Relaxed structures from a DFT study of Zn on Sc's site in ScAl7N8 (Cm)

They can include metastable forms and reference structures, such as a clean host or a free molecule. Learned potentials proposed many of the starting structures, and made any amorphous part.

A periodic cell (Al28N32Sc3Zn, charge +3), relaxed in HSE06:
64
Lattice="-5.0116 6.3218 5.4805 5.0116 6.3218 -5.4805 -5.0257 6.3218 -5.484" pbc="T T T"
N -0.911 12.007 -9.591
N -0.909 13.283 -9.592
Al 0.07 11.164 -8.045
N -0.606 9.547 -7.484
Al -2.477 9.492 -7.394
Al -2.457 12.646 -7.228
N -0.517 12.646 -7.076
Al -4.816 9.737 -5.686
Al -4.815 15.554 -5.686
N 2.086 9.421 -5.478
N -2.999 9.477 -5.503
Sc -0.016 9.498 -5.508
N -2.998 15.815 -5.503
N -3.033 12.645 -5.44
Al 2.327 7.805 -4.587
N -0.58 7.823 -4.529
Al -2.454 7.89 -4.538
N -5.589 10.87 -4.525
Al -2.445 11.099 -4.518
N -0.57 11.137 -4.471
Al -2.445 14.192 -4.519
N -5.589 14.422 -4.524
Al 0.022 4.795 -2.774
Al 0.022 7.852 -2.773
Al -4.955 11.009 -2.764
Al -4.955 14.283 -2.763
N -3.081 4.748 -2.735
N 1.942 4.786 -2.727
N -3.081 7.901 -2.735
N 1.942 7.862 -2.728
N -3.066 11.041 -2.737
Al 0.041 11.079 -2.733
N -3.066 14.251 -2.738
Al -4.941 7.805 -2.565
N -5.618 9.423 -2.005
N -0.519 3.179 -1.862
N -0.601 6.323 -1.91
Al -7.488 9.477 -1.915
N -0.519 9.469 -1.862
Al -7.427 12.646 -1.897
N -5.548 12.646 -1.932
Al -2.539 12.646 -1.851
N -0.651 12.646 -1.927
Al -2.442 3.15 -1.837
Al -2.478 6.324 -1.825
Al -2.442 9.498 -1.836
Al -5.092 12.646 -0.068
N -3.212 12.646 -0.081
N -2.95 6.324 0.049
Sc -5.028 9.472 -0.028
N -2.926 9.549 0.002
N -7.896 12.646 -0.018
Sc -0.078 6.325 0.054
Al -4.918 6.324 0.153
Al -2.456 4.676 0.942
Al -2.457 7.972 0.942
Al -7.466 11.08 0.942
Al -2.686 11.165 0.895
N -5.582 7.833 1.01
N -5.591 11.147 0.951
N -3.063 4.746 2.742
Al -4.971 7.891 2.748
N -3.063 7.902 2.742
Zn -4.7 6.324 5.12

A periodic cell (Al28N32Sc3Zn, charge +2, net moment 1 μB), relaxed in HSE06:
64
Lattice="-5.0116 6.3218 5.4805 5.0116 6.3218 -5.4805 -5.0257 6.3218 -5.484" pbc="T T T"
N -0.84 11.936 -9.65
N -0.84 13.356 -9.65
Al 0.048 11.177 -8.093
N -0.611 9.549 -7.483
Al -2.486 9.495 -7.382
Al -2.456 12.646 -7.25
N -0.526 12.646 -7.087
Al -4.846 9.694 -5.667
Al -4.846 15.597 -5.667
N 2.106 9.412 -5.465
N -3.018 9.475 -5.493
Sc 0.007 9.487 -5.512
N -3.018 15.817 -5.493
N -3.022 12.646 -5.445
Al 2.409 7.785 -4.555
N -0.594 7.828 -4.528
Al -2.468 7.878 -4.544
N -5.585 10.88 -4.527
Al -2.447 11.095 -4.524
N -0.567 11.126 -4.48
Al -2.447 14.196 -4.524
N -5.585 14.411 -4.526
Al 0.019 4.79 -2.774
Al 0.019 7.858 -2.774
Al -4.962 11.01 -2.76
Al -4.962 14.281 -2.76
N -3.084 4.741 -2.729
N 1.919 4.775 -2.712
N -3.084 7.907 -2.729
N 1.918 7.873 -2.712
N -3.07 11.041 -2.738
Al 0.039 11.087 -2.732
N -3.07 14.25 -2.738
Al -4.964 7.793 -2.612
N -5.623 9.421 -2.002
N -0.526 3.173 -1.86
N -0.614 6.324 -1.915
Al -7.498 9.475 -1.901
N -0.526 9.476 -1.861
Al -7.44 12.646 -1.882
N -5.55 12.646 -1.925
N -0.644 12.646 -1.945
Al -2.444 3.148 -1.832
Al -2.492 6.324 -1.83
Al -2.444 9.5 -1.832
Al -2.528 12.646 -1.844
Al -5.086 12.646 -0.051
N -3.204 12.646 -0.066
N -2.961 6.324 0.047
Sc -0.064 6.324 0.039
Sc -5.005 9.483 -0.031
N -2.905 9.558 0.016
N -7.897 12.646 -0.032
Al -4.931 6.324 0.14
Al -2.454 4.679 0.945
Al -2.454 7.969 0.945
Al -7.48 11.092 0.937
Al -2.603 11.185 0.925
N -5.579 7.843 1.001
N -5.606 11.142 0.952
N -3.063 4.744 2.742
Al -4.973 7.883 2.749
N -3.063 7.904 2.742
Zn -4.755 6.323 5.184

A periodic cell (Al28N32Sc3Zn, charge +1, net moment 2 μB), relaxed in HSE06:
64
Lattice="-5.0116 6.3218 5.4805 5.0116 6.3218 -5.4805 -5.0257 6.3218 -5.484" pbc="T T T"
Al 0.04 11.073 -8.183
N -0.628 9.501 -7.428
Al -2.516 9.491 -7.34
Al -2.453 12.643 -7.3
N -0.532 12.642 -7.28
Al -2.518 15.795 -7.34
N -2.962 6.321 -5.46
Al 0.016 6.321 -5.465
N 1.94 6.321 -5.48
Al -4.962 9.47 -5.5
N -3.027 9.485 -5.474
Sc -0.015 9.483 -5.485
N 2.07 9.454 -5.474
N -2.978 12.643 -5.481
Al -4.963 15.818 -5.497
N -3.027 15.802 -5.474
Al 2.526 7.871 -4.551
N -0.612 7.805 -4.51
N -5.572 7.938 -4.496
Al -2.489 7.923 -4.508
N -5.597 10.93 -4.504
Al -2.469 11.087 -4.534
N -0.58 11.147 -4.49
Al -2.469 14.2 -4.535
N -5.597 14.356 -4.504
N -5.569 17.352 -4.496
N -3.076 4.726 -2.707
Al 0.023 4.768 -2.743
N 1.942 4.763 -2.738
Al -4.971 7.889 -2.701
N -3.077 7.916 -2.708
Al 0.022 7.875 -2.742
N 1.941 7.88 -2.738
Al -4.993 11.034 -2.736
N -3.081 11.056 -2.722
Al 0.028 11.084 -2.725
N -3.08 14.231 -2.722
Al -4.992 14.252 -2.735
N -0.613 6.322 -1.92
N -5.641 9.462 -1.949
Al -7.497 12.644 -1.871
N -0.603 12.646 -1.897
Al -2.433 3.15 -1.822
N -0.517 3.165 -1.835
Al -2.498 6.321 -1.831
Al -2.434 9.493 -1.822
N -0.518 9.48 -1.834
N -5.577 12.643 -1.825
Al -2.5 12.644 -1.831
Zn -0.009 12.638 -0.087
Al -4.972 6.322 0.046
N -3.011 6.321 0.028
Sc -0.016 6.322 0.014
Sc -5.025 9.483 -0.006
N -2.941 9.511 0.007
Al -2.462 4.707 0.945
Al -2.461 7.936 0.944
Al -2.482 11.094 0.93
N -5.591 7.819 0.989
Al -7.501 11.041 0.973
N -5.623 11.159 0.97
N -3.077 4.746 2.752
Al -4.984 7.883 2.754
N -3.077 7.897 2.752

A periodic cell (Al28N32Sc3Zn, charge -1), relaxed in HSE06:
64
Lattice="-5.0116 6.3218 5.4805 5.0116 6.3218 -5.4805 -5.0257 6.3218 -5.484" pbc="T T T"
Al 0.015 11.062 -8.251
N -0.629 9.493 -7.421
Al -2.519 9.487 -7.329
Al -2.446 12.643 -7.309
N -0.531 12.643 -7.294
Al -2.519 15.799 -7.329
Al 0 6.322 -5.458
N 1.928 6.322 -5.466
Al -4.995 9.441 -5.456
N -3.035 9.486 -5.469
Sc -0.012 9.485 -5.482
N 2.056 9.476 -5.481
N -2.964 12.643 -5.479
Al -4.994 15.846 -5.455
N -3.035 15.8 -5.469
Al -2.492 7.871 -4.551
Al 2.58 7.886 -4.558
N -0.596 7.821 -4.5
N -5.59 7.95 -4.522
N -5.598 10.963 -4.506
Al -2.469 11.076 -4.531
N -0.581 11.151 -4.48
Al -2.469 14.21 -4.531
N -5.599 14.324 -4.506
N -5.59 17.337 -4.522
Al -4.997 7.902 -2.771
N -3.082 4.728 -2.726
Al 0.028 4.757 -2.742
N 1.94 4.759 -2.733
N -3.082 7.914 -2.726
Al 0.028 7.886 -2.742
N 1.941 7.884 -2.733
Al -4.992 11.042 -2.737
N -3.08 11.052 -2.72
Al 0.023 11.103 -2.696
Al -4.992 14.244 -2.737
N -3.08 14.235 -2.721
N -0.623 6.322 -1.932
N -5.641 9.472 -1.94
N -0.616 12.643 -1.885
Al -2.44 3.163 -1.827
N -0.524 3.165 -1.826
Al -2.513 6.321 -1.848
Al -2.441 9.48 -1.827
N -0.525 9.478 -1.825
Al -7.48 12.643 -1.814
N -5.554 12.643 -1.838
Al -2.484 12.644 -1.808
Al -4.984 6.321 0.036
N -3.022 6.322 0.018
Sc -0.008 6.322 0.002
Sc -5.024 9.479 -0.001
N -2.956 9.489 -0.001
Zn -9.969 12.643 -0.01
N -7.946 12.643 -0.006
Al -2.461 4.717 0.947
Al -2.461 7.927 0.947
Al -7.504 11.093 0.93
Al -2.431 11.079 0.921
N -5.593 7.813 1
N -5.608 11.144 0.981
N -3.073 4.751 2.755
Al -4.989 7.861 2.784
N -3.073 7.892 2.755

A periodic cell (Al28N32Sc3Zn, net moment 1 μB), relaxed in HSE06:
64
Lattice="-5.0116 6.3218 5.4805 5.0116 6.3218 -5.4805 -5.0257 6.3218 -5.484" pbc="T T T"
Al 0.016 11.064 -8.231
N -0.631 9.496 -7.419
Al -2.518 9.489 -7.331
Al -2.451 12.643 -7.313
N -0.534 12.644 -7.296
Al -2.519 15.799 -7.331
N -2.906 6.322 -5.48
Al 0.017 6.322 -5.458
N 1.942 6.322 -5.467
Al -4.993 9.461 -5.464
N -3.039 9.497 -5.47
Sc -0.015 9.482 -5.483
N 2.06 9.466 -5.476
N -2.966 12.644 -5.486
Al -4.993 15.827 -5.464
N -3.039 15.791 -5.469
Al 2.58 7.891 -4.551
N -0.624 7.808 -4.506
Al -2.507 7.936 -4.514
N -5.562 7.958 -4.519
N -5.603 10.963 -4.501
Al -2.47 11.088 -4.534
N -0.583 11.15 -4.485
Al -2.47 14.199 -4.534
N -5.603 14.325 -4.501
N -5.561 17.329 -4.519
Al -4.995 7.902 -2.75
N -3.085 4.724 -2.715
Al 0.02 4.764 -2.74
N 1.939 4.756 -2.74
N -3.085 7.92 -2.715
Al 0.02 7.88 -2.74
N 1.939 7.887 -2.74
Al -4.994 11.035 -2.737
N -3.078 11.057 -2.718
Al 0.025 11.09 -2.709
N -3.078 14.231 -2.718
Al -4.994 14.252 -2.737
N -0.624 6.322 -1.931
N -5.643 9.47 -1.938
Al -7.481 12.644 -1.883
N -0.592 12.644 -1.894
Al -2.44 3.157 -1.818
N -0.525 3.167 -1.828
Al -2.511 6.322 -1.842
Al -2.441 9.487 -1.819
N -0.525 9.477 -1.829
N -5.566 12.643 -1.824
Al -2.486 12.644 -1.819
Al -4.985 6.322 0.035
N -3.026 6.322 0.017
Sc -0.011 6.322 0.005
Sc -5.026 9.483 -0.003
N -2.951 9.499 0.004
Zn -0.069 12.644 -0.004
Al -2.462 4.716 0.939
Al -2.462 7.928 0.938
Al -2.432 11.075 0.929
N -5.595 7.816 0.996
Al -7.519 11.03 0.966
N -5.636 11.158 0.974
N -3.075 4.749 2.75
N -3.075 7.895 2.749
Al -4.986 7.876 2.772

A periodic cell (Al28N32Sc3Zn, charge -3), relaxed in HSE06:
64
Lattice="-5.0116 6.3218 5.4805 5.0116 6.3218 -5.4805 -5.0257 6.3218 -5.484" pbc="T T T"
Al 0.013 11.033 -8.251
N -0.609 9.439 -7.466
Al -2.486 9.472 -7.345
Al -2.427 12.652 -7.328
N -0.517 12.652 -7.325
Zn -4.987 6.331 -5.483
N 1.925 6.33 -5.453
Al -5 9.432 -5.466
N -3.022 9.487 -5.465
Sc -0.056 9.456 -5.52
N 2.001 9.466 -5.481
N -2.883 12.653 -5.529
N -3.022 15.818 -5.465
Al -5 15.873 -5.466
N -2.978 6.331 -5.434
Al -0.011 6.33 -5.377
Sc -4.987 12.652 -5.293
Al 2.569 7.903 -4.557
N -5.694 10.871 -4.573
N -5.693 14.433 -4.573
Al -2.493 7.878 -4.519
N -5.604 7.955 -4.52
Al -2.471 11.108 -4.517
N -0.572 11.149 -4.503
Al -2.47 14.197 -4.518
N -5.605 17.35 -4.52
N -0.603 7.837 -4.437
Al -4.932 11.306 -2.869
Al -4.932 13.999 -2.869
Al -4.998 7.95 -2.77
N -3.082 4.743 -2.703
Al 0.031 4.777 -2.688
N 1.949 4.759 -2.731
N -3.082 7.918 -2.703
Al 0.031 7.883 -2.688
N 1.949 7.902 -2.731
N -2.997 11.023 -2.689
Al 0.005 11.106 -2.711
N -2.997 14.281 -2.689
N -5.621 9.544 -1.985
N -0.61 6.33 -1.892
Al -7.497 9.511 -1.864
N -0.612 12.652 -1.899
Al -2.435 3.184 -1.803
N -0.514 3.166 -1.821
Al -2.486 6.33 -1.82
Al -2.435 9.477 -1.803
N -0.514 9.494 -1.821
Al -7.507 12.652 -1.76
Al -2.483 12.652 -1.821
N -5.639 12.653 -1.637
Al -5.009 6.33 0.014
N -3.061 6.33 0.023
Sc -5.068 9.527 -0.04
N -3.01 9.517 -0.001
Al -2.5 4.71 0.94
Al -2.5 7.95 0.939
Al -2.442 11.08 0.923
N -5.583 7.834 0.977
Al -7.505 11.105 0.961
N -5.615 11.146 1.043
N -3.098 4.771 2.764
Al -5.006 7.877 2.769
N -3.098 7.89 2.763

A periodic cell (Al28N32Sc3Zn, charge -2, net moment 1 μB), relaxed in HSE06:
64
Lattice="-5.0116 6.3218 5.4805 5.0116 6.3218 -5.4805 -5.0257 6.3218 -5.484" pbc="T T T"
Al 0.015 11.054 -8.249
N -0.617 9.466 -7.441
Al -2.503 9.485 -7.334
Al -2.436 12.652 -7.32
N -0.521 12.652 -7.31
Zn -4.974 6.33 -5.484
N -2.953 6.331 -5.462
N 1.923 6.33 -5.462
Al -5.004 9.444 -5.457
N -3.031 9.494 -5.464
Sc -0.037 9.475 -5.496
N 2.023 9.472 -5.483
N -2.903 12.652 -5.51
N -3.031 15.811 -5.464
Al -5.004 15.861 -5.457
Al -0.009 6.331 -5.426
Sc -5.002 12.652 -5.348
Al 2.573 7.898 -4.557
N -0.601 7.829 -4.468
Al -2.494 7.879 -4.534
N -5.6 7.958 -4.517
N -5.665 10.909 -4.524
Al -2.468 11.101 -4.526
N -0.575 11.154 -4.487
Al -2.468 14.204 -4.526
N -5.665 14.396 -4.525
N -5.6 17.346 -4.517
Al -4.996 7.929 -2.768
Al -4.968 11.148 -2.797
Al -4.968 14.157 -2.797
N -3.08 4.741 -2.713
Al 0.029 4.778 -2.709
N 1.946 4.762 -2.731
N -3.08 7.92 -2.713
Al 0.029 7.883 -2.709
N 1.946 7.899 -2.731
N -3.044 11.045 -2.706
Al 0.013 11.108 -2.699
N -3.044 14.26 -2.706
N -5.628 9.516 -1.961
N -0.608 6.331 -1.897
Al -7.514 9.498 -1.853
N -0.617 12.652 -1.893
Al -2.44 3.176 -1.815
N -0.523 3.172 -1.82
Al -2.491 6.33 -1.827
Al -2.44 9.485 -1.815
N -0.523 9.489 -1.82
Al -7.495 12.652 -1.788
N -5.593 12.652 -1.757
Al -2.484 12.652 -1.814
Al -5.001 6.331 0.028
N -3.047 6.33 0.025
Sc -5.049 9.508 -0.015
N -2.988 9.511 -0.003
Al -2.492 4.715 0.945
Al -2.492 7.946 0.944
Al -7.506 11.104 0.947
Al -2.439 11.085 0.923
N -5.586 7.829 0.994
N -5.613 11.154 1.013
N -3.089 4.764 2.764
Al -4.999 7.875 2.781
N -3.089 7.897 2.764

A periodic cell (Al28N32Sc3Zn, charge +3), relaxed in HSE06:
64
Lattice="-5.0116 6.3218 5.4805 5.0116 6.3218 -5.4805 -5.0257 6.3218 -5.484" pbc="T T T"
N -0.806 11.995 -9.69
N -0.803 13.282 -9.693
Al 0.068 11.146 -8.033
N -0.616 9.541 -7.485
Al -2.49 9.487 -7.38
Al -2.47 12.645 -7.237
N -0.534 12.645 -7.112
Al -4.832 9.708 -5.669
Al -4.833 15.588 -5.668
N 2.089 9.418 -5.466
N -3.006 9.472 -5.492
Sc -0.016 9.492 -5.508
N -3.006 15.82 -5.493
N -3.03 12.646 -5.444
N -0.57 7.826 -4.519
Al 2.292 7.82 -4.54
Al -2.451 7.884 -4.54
N -5.59 10.876 -4.525
Al -2.45 11.099 -4.521
N -0.572 11.132 -4.486
Al -2.451 14.194 -4.522
N -5.591 14.418 -4.524
Al 0.01 4.789 -2.757
Al 0.01 7.859 -2.755
Al -4.955 11.014 -2.766
Al -4.955 14.278 -2.765
N -3.088 4.741 -2.731
N 1.919 4.776 -2.704
N -3.088 7.907 -2.732
N 1.92 7.871 -2.704
N -3.068 11.042 -2.735
Al 0.036 11.085 -2.741
N -3.068 14.249 -2.735
Al -4.943 7.823 -2.552
N -5.628 9.428 -2.006
N -0.653 12.646 -1.957
N -0.526 3.171 -1.857
N -0.615 6.324 -1.907
Al -7.502 9.483 -1.9
N -0.526 9.478 -1.857
Al -7.416 12.646 -1.899
N -5.534 12.645 -1.928
Al -2.441 3.14 -1.83
Al -2.487 6.324 -1.828
Al -2.441 9.508 -1.83
Al -2.53 12.646 -1.845
Al -5.094 12.646 -0.057
N -3.189 12.645 -0.05
N -2.969 6.324 0.04
Sc -5.029 9.478 -0.029
N -2.923 9.551 0.014
N -7.852 12.646 -0.03
Al -4.933 6.324 0.138
Sc -0.072 6.326 0.051
Al -2.457 4.684 0.944
Al -2.458 7.964 0.944
Al -7.464 11.087 0.94
Al -2.718 11.149 0.94
N -5.584 7.839 0.994
N -5.583 11.144 0.961
N -3.064 4.746 2.741
Al -4.976 7.886 2.738
N -3.064 7.901 2.741
Zn -4.665 6.33 5.086

A periodic cell (Al28N32Sc3Zn, charge +3), relaxed in DD-RSH-CAM:
64
Lattice="-5.0116 6.3218 5.4805 5.0116 6.3218 -5.4805 -5.0257 6.3218 -5.484" pbc="T T T"
N -0.924 12.014 -9.575
N -0.921 13.276 -9.576
Al 0.07 11.167 -8.04
N -0.608 9.55 -7.486
Al -2.477 9.493 -7.398
Al -2.459 12.646 -7.226
N -0.516 12.646 -7.073
Al -4.809 9.748 -5.692
Al -4.808 15.542 -5.692
N 2.085 9.418 -5.478
N -2.998 9.478 -5.504
Sc -0.016 9.498 -5.508
N -2.997 15.814 -5.505
N -3.029 12.645 -5.437
Al 2.32 7.804 -4.582
N -0.577 7.822 -4.528
Al -2.45 7.887 -4.541
N -5.587 10.872 -4.528
Al -2.441 11.101 -4.515
N -0.569 11.137 -4.472
Al -2.442 14.19 -4.516
N -5.588 14.42 -4.527
Al 0.019 4.798 -2.774
Al 0.018 7.849 -2.773
Al -4.955 11.005 -2.767
Al -4.956 14.286 -2.766
N -3.083 4.75 -2.736
N 1.936 4.785 -2.724
N -3.083 7.899 -2.736
N 1.936 7.863 -2.726
N -3.067 11.04 -2.737
Al 0.041 11.079 -2.737
N -3.067 14.251 -2.738
Al -4.941 7.803 -2.56
N -5.619 9.42 -2.006
N -0.52 3.18 -1.861
N -0.606 6.323 -1.912
Al -7.488 9.477 -1.918
N -0.52 9.468 -1.861
Al -7.423 12.646 -1.897
N -5.546 12.646 -1.933
Al -2.535 12.646 -1.854
N -0.649 12.646 -1.94
Al -2.441 3.148 -1.835
Al -2.479 6.324 -1.824
Al -2.441 9.5 -1.835
Al -5.093 12.646 -0.067
N -3.211 12.646 -0.079
N -2.95 6.324 0.05
Sc -5.028 9.471 -0.028
N -2.927 9.552 0.003
N -7.885 12.646 -0.021
Sc -0.075 6.325 0.051
Al -4.92 6.324 0.155
Al -2.454 4.673 0.942
Al -2.455 7.975 0.942
Al -7.461 11.083 0.94
Al -2.693 11.166 0.899
N -5.582 7.833 1.009
N -5.588 11.148 0.951
N -3.062 4.745 2.741
Al -4.971 7.891 2.743
N -3.062 7.902 2.741
Zn -4.703 6.324 5.122

A periodic cell (Al28N32Sc3Zn, charge +2, net moment 1 μB), relaxed in DD-RSH-CAM:
64
Lattice="-5.0116 6.3218 5.4805 5.0116 6.3218 -5.4805 -5.0257 6.3218 -5.484" pbc="T T T"
N -0.853 11.94 -9.63
N -0.854 13.352 -9.629
Al 0.048 11.183 -8.087
N -0.611 9.551 -7.485
Al -2.485 9.496 -7.386
Al -2.453 12.646 -7.251
N -0.523 12.646 -7.079
Al -4.836 9.713 -5.678
Al -4.836 15.578 -5.679
N 2.107 9.411 -5.461
N -3.017 9.479 -5.496
Sc 0.008 9.486 -5.514
N -3.017 15.813 -5.496
N -3.018 12.646 -5.446
Al 2.405 7.78 -4.551
N -0.596 7.827 -4.528
Al -2.468 7.876 -4.547
N -5.582 10.883 -4.531
Al -2.442 11.099 -4.52
N -0.565 11.126 -4.478
Al -2.442 14.193 -4.521
N -5.582 14.409 -4.53
Al 0.015 4.792 -2.777
Al 0.015 7.856 -2.776
Al -4.962 11.009 -2.764
Al -4.962 14.283 -2.763
N -3.084 4.742 -2.729
N 1.912 4.776 -2.71
N -3.085 7.907 -2.73
N 1.911 7.872 -2.711
N -3.071 11.042 -2.738
Al 0.039 11.089 -2.733
N -3.071 14.25 -2.738
Al -4.964 7.787 -2.606
N -5.623 9.42 -2.004
N -0.646 12.646 -1.954
N -0.527 3.174 -1.861
N -0.618 6.324 -1.919
Al -7.497 9.474 -1.906
N -0.528 9.475 -1.861
Al -7.437 12.646 -1.884
N -5.551 12.646 -1.927
Al -2.444 3.146 -1.829
Al -2.493 6.324 -1.832
Al -2.445 9.502 -1.829
Al -2.527 12.646 -1.842
Al -5.088 12.646 -0.052
N -3.208 12.646 -0.062
N -2.961 6.324 0.046
Sc -0.061 6.325 0.037
Sc -5.004 9.484 -0.033
N -2.905 9.559 0.02
N -7.889 12.646 -0.036
Al -4.934 6.324 0.144
Al -2.448 4.68 0.944
Al -2.448 7.968 0.944
Al -7.48 11.093 0.933
Al -2.606 11.19 0.93
N -5.577 7.844 1.002
N -5.607 11.143 0.952
N -3.062 4.742 2.739
Al -4.973 7.881 2.748
N -3.062 7.906 2.739
Zn -4.762 6.323 5.191

A periodic cell (Al28N32Sc3Zn, charge +1, net moment 2 μB), relaxed in DD-RSH-CAM:
64
Lattice="-5.0116 6.3218 5.4805 5.0116 6.3218 -5.4805 -5.0257 6.3218 -5.484" pbc="T T T"
Al 0.047 11.074 -8.184
N -0.626 9.507 -7.43
Al -2.511 9.489 -7.339
Al -2.447 12.643 -7.299
N -0.526 12.643 -7.283
N -2.945 6.321 -5.457
Al 0 6.321 -5.464
N 1.932 6.321 -5.475
Al -4.955 9.479 -5.5
N -3.029 9.484 -5.474
Sc -0.019 9.481 -5.485
N 2.064 9.454 -5.471
N -2.974 12.643 -5.481
Al -4.957 15.81 -5.496
N -3.029 15.802 -5.474
N -0.614 7.807 -4.501
Al -2.488 7.928 -4.503
Al 2.511 7.874 -4.547
N -5.587 7.959 -4.486
N -5.598 10.931 -4.506
Al -2.468 11.087 -4.536
N -0.583 11.148 -4.489
Al -2.468 14.2 -4.536
N -5.598 14.354 -4.506
N -5.582 17.334 -4.488
N -3.072 4.724 -2.704
Al 0.023 4.766 -2.737
N 1.94 4.763 -2.735
Al -4.964 7.889 -2.701
N -3.072 7.919 -2.704
Al 0.023 7.877 -2.736
N 1.94 7.881 -2.734
Al -4.988 11.024 -2.741
N -3.077 11.054 -2.723
Al 0.032 11.086 -2.728
N -3.078 14.233 -2.723
Al -4.988 14.262 -2.741
N -0.612 6.321 -1.922
Al -7.523 9.475 -1.858
N -5.637 9.457 -1.95
Al -7.484 12.643 -1.883
N -0.617 12.645 -1.93
Al -2.432 3.147 -1.815
N -0.518 3.16 -1.831
Al -2.493 6.321 -1.83
Al -2.43 9.496 -1.814
N -0.517 9.484 -1.83
N -5.57 12.643 -1.835
Al -2.502 12.644 -1.834
Zn -0.038 12.638 -0.115
Al -4.976 6.321 0.049
N -3.012 6.321 0.027
Sc -0.014 6.321 0.015
Sc -5.029 9.484 -0.004
N -2.947 9.511 0.01
Al -2.458 4.706 0.941
Al -2.458 7.937 0.941
Al -2.496 11.091 0.934
N -5.594 7.817 0.99
Al -7.5 11.036 0.977
N -5.626 11.158 0.979
N -3.071 4.746 2.749
N -3.071 7.896 2.75
Al -4.98 7.88 2.751

A periodic cell (Al28N32Sc3Zn, charge -1), relaxed in DD-RSH-CAM:
64
Lattice="-5.0116 6.3218 5.4805 5.0116 6.3218 -5.4805 -5.0257 6.3218 -5.484" pbc="T T T"
Al 0.015 11.058 -8.249
N -0.63 9.49 -7.418
Al -2.518 9.485 -7.331
Al -2.443 12.644 -7.31
N -0.53 12.643 -7.296
Al 0.002 6.321 -5.454
N 1.931 6.321 -5.468
Al -4.997 9.447 -5.453
N -3.034 9.487 -5.47
Sc -0.011 9.484 -5.48
N 2.058 9.477 -5.484
N -2.963 12.644 -5.481
Al -4.997 15.84 -5.453
N -3.034 15.8 -5.47
Al -2.491 7.87 -4.552
Al 2.58 7.888 -4.557
N -0.596 7.819 -4.497
N -5.597 7.968 -4.512
N -5.601 10.967 -4.503
Al -2.469 11.078 -4.533
N -0.584 11.152 -4.484
Al -2.469 14.209 -4.532
N -5.601 14.319 -4.503
N -5.597 17.318 -4.512
Al -4.996 7.907 -2.768
N -3.081 4.729 -2.726
Al 0.029 4.759 -2.743
N 1.941 4.759 -2.729
N -3.081 7.914 -2.726
Al 0.028 7.884 -2.743
N 1.94 7.885 -2.73
Al -4.992 11.041 -2.737
N -3.08 11.05 -2.722
Al 0.022 11.102 -2.702
Al -4.992 14.246 -2.737
N -3.08 14.236 -2.722
N -0.623 6.321 -1.935
Al -7.529 9.48 -1.85
N -5.641 9.475 -1.938
N -0.619 12.643 -1.904
Al -2.437 3.163 -1.828
N -0.523 3.166 -1.826
Al -2.513 6.322 -1.849
Al -2.437 9.479 -1.828
N -0.522 9.477 -1.826
Al -7.476 12.643 -1.809
N -5.55 12.644 -1.837
Al -2.483 12.643 -1.813
Al -4.987 6.322 0.036
N -3.024 6.321 0.018
Sc -0.007 6.321 -0.001
Sc -5.022 9.481 0.001
N -2.954 9.487 -0.003
Zn -9.982 12.643 -0.006
N -7.942 12.643 -0.005
Al -2.461 4.716 0.947
Al -2.46 7.927 0.948
Al -7.503 11.095 0.929
Al -2.432 11.076 0.923
N -5.595 7.812 0.996
N -5.608 11.146 0.983
N -3.074 4.753 2.755
Al -4.989 7.863 2.779
N -3.074 7.89 2.755

A periodic cell (Al28N32Sc3Zn, charge -2, net moment 1 μB), relaxed in DD-RSH-CAM:
64
Lattice="-5.0116 6.3218 5.4805 5.0116 6.3218 -5.4805 -5.0257 6.3218 -5.484" pbc="T T T"
Al 0.015 11.051 -8.248
N -0.618 9.465 -7.44
Al -2.503 9.484 -7.334
Al -2.433 12.652 -7.32
N -0.521 12.652 -7.311
Zn -4.981 6.331 -5.483
N -2.95 6.331 -5.462
N 1.926 6.33 -5.463
Al -5.007 9.445 -5.455
N -3.03 9.493 -5.463
Sc -0.036 9.474 -5.495
N 2.025 9.473 -5.483
N -2.902 12.652 -5.512
N -3.03 15.811 -5.464
Al -5.006 15.86 -5.455
Al -0.009 6.331 -5.423
Sc -4.998 12.652 -5.347
Al 2.573 7.9 -4.556
N -0.601 7.828 -4.465
Al -2.492 7.877 -4.533
N -5.603 7.967 -4.512
N -5.665 10.91 -4.527
Al -2.466 11.102 -4.525
N -0.576 11.154 -4.489
Al -2.466 14.203 -4.525
N -5.665 14.394 -4.527
N -5.603 17.338 -4.512
Al -4.996 7.932 -2.768
Al -4.968 11.149 -2.799
Al -4.968 14.155 -2.799
N -3.08 4.742 -2.713
Al 0.028 4.779 -2.709
N 1.944 4.762 -2.73
N -3.08 7.919 -2.713
Al 0.028 7.882 -2.709
N 1.944 7.899 -2.73
N -3.044 11.042 -2.707
Al 0.012 11.108 -2.703
N -3.044 14.262 -2.707
N -5.629 9.518 -1.959
N -0.609 6.331 -1.894
Al -7.514 9.498 -1.854
N -0.62 12.652 -1.903
Al -2.439 3.176 -1.815
N -0.523 3.172 -1.821
Al -2.492 6.33 -1.826
Al -2.438 9.484 -1.815
N -0.522 9.489 -1.821
Al -7.493 12.652 -1.787
N -5.594 12.652 -1.753
Al -2.485 12.652 -1.818
Al -5.002 6.331 0.029
N -3.048 6.331 0.024
Sc -5.047 9.509 -0.015
N -2.987 9.51 -0.003
Al -2.489 4.714 0.944
Al -2.489 7.947 0.944
Al -7.504 11.106 0.947
Al -2.439 11.083 0.925
N -5.588 7.829 0.991
N -5.612 11.155 1.015
N -3.089 4.763 2.763
Al -4.999 7.874 2.777
N -3.089 7.897 2.763
